Relaxed surfaces of V6Cu7Mg (C2/m)

Miller indices refer to the conventional cell with roughly a = 8.6 Å, b = 8.6 Å, c = 10.1 Å, beta = 102.2°. A slab's termination, or an adsorbate's site, needn't be the most stable one. Unless it was free, the lattice is the bulk crystal's, which may come from another functional.

A (001) slab with O added as an adsorbate (Cu14Mg2OV12), relaxed in RPBE with the first 16 atoms held:
29
Lattice="6.117 0 0 0.0173 6.117 0 0 0 23.2772" pbc="T T F"
Mg 0.035 0.035 5.879
Cu 6.017 3.01 6.238
Cu 3.181 3.173 6.233
Cu 3.027 6.009 6.238
Cu 4.524 1.46 7.492
Cu 1.601 1.597 7.456
Cu 1.472 4.52 7.492
Cu 4.676 4.663 7.53
V 0.032 0.031 9.038
V 6.109 3.024 9.004
V 3.084 3.075 9.014
V 3.041 6.1 9.004
V 1.537 1.533 10.388
V 4.59 1.531 10.389
V 1.544 4.586 10.389
V 4.597 4.584 10.389
V 0.06 6.096 11.731
V 3.007 0.009 11.764
V 0.008 3.109 11.785
V 3.092 3.068 11.763
Cu 4.627 1.393 13.221
Cu 1.509 1.659 13.264
Cu 4.577 4.708 13.262
Cu 1.568 4.51 13.415
Cu 3.281 2.938 14.528
Cu 5.927 3.021 14.509
Cu 3.055 0.135 14.634
Mg 6.03 0.102 15.021
O 1.591 5.305 15.338

A (001) slab with O added as an adsorbate (Cu14Mg2OV12), relaxed in RPBE with the first 16 atoms held:
29
Lattice="6.117 0 0 0.0173 6.117 0 0 0 23.2772" pbc="T T F"
Mg 0.035 0.035 5.879
Cu 6.017 3.01 6.238
Cu 3.181 3.173 6.233
Cu 3.027 6.009 6.238
Cu 4.524 1.46 7.492
Cu 1.601 1.597 7.456
Cu 1.472 4.52 7.492
Cu 4.676 4.663 7.53
V 0.032 0.031 9.038
V 6.109 3.024 9.004
V 3.084 3.075 9.014
V 3.041 6.1 9.004
V 1.537 1.533 10.388
V 4.59 1.531 10.389
V 1.544 4.586 10.389
V 4.597 4.584 10.389
V 0.036 0.036 11.742
V 3.031 0.015 11.775
V 0.024 3.031 11.775
V 3.047 3.038 11.757
Cu 4.631 4.618 13.156
Cu 4.565 1.515 13.269
Cu 1.528 4.561 13.269
Cu 1.571 1.566 13.418
Cu 6.03 3.071 14.606
Cu 3.164 3.155 14.609
Cu 3.088 6.021 14.606
Mg 6.085 6.068 14.97
O 4.688 4.675 15.296

A (001) slab with CO added as an adsorbate (CCu14Mg2OV12), relaxed in RPBE with the first 16 atoms held:
30
Lattice="6.117 0 0 0.0173 6.117 0 0 0 23.2772" pbc="T T F"
Mg 0.035 0.035 5.879
Cu 6.017 3.01 6.238
Cu 3.181 3.173 6.233
Cu 3.027 6.009 6.238
Cu 4.524 1.46 7.492
Cu 1.601 1.597 7.456
Cu 1.472 4.52 7.492
Cu 4.676 4.663 7.53
V 0.032 0.031 9.038
V 6.109 3.024 9.004
V 3.084 3.075 9.014
V 3.041 6.1 9.004
V 1.537 1.533 10.388
V 4.59 1.531 10.389
V 1.544 4.586 10.389
V 4.597 4.584 10.389
V 3.067 0.007 11.769
V 3.064 3.049 11.775
V 0.012 3.08 11.8
V 6.127 6.098 11.751
Cu 1.455 1.545 13.257
Cu 4.671 1.57 13.264
Cu 4.611 4.543 13.283
Cu 1.531 4.568 13.276
Cu 3.068 0.054 14.462
Cu 3.049 2.991 14.509
Cu 0.028 3.073 14.729
Mg 6.127 6.101 14.867
C 0.022 3.077 16.578
O 0.02 3.083 17.739
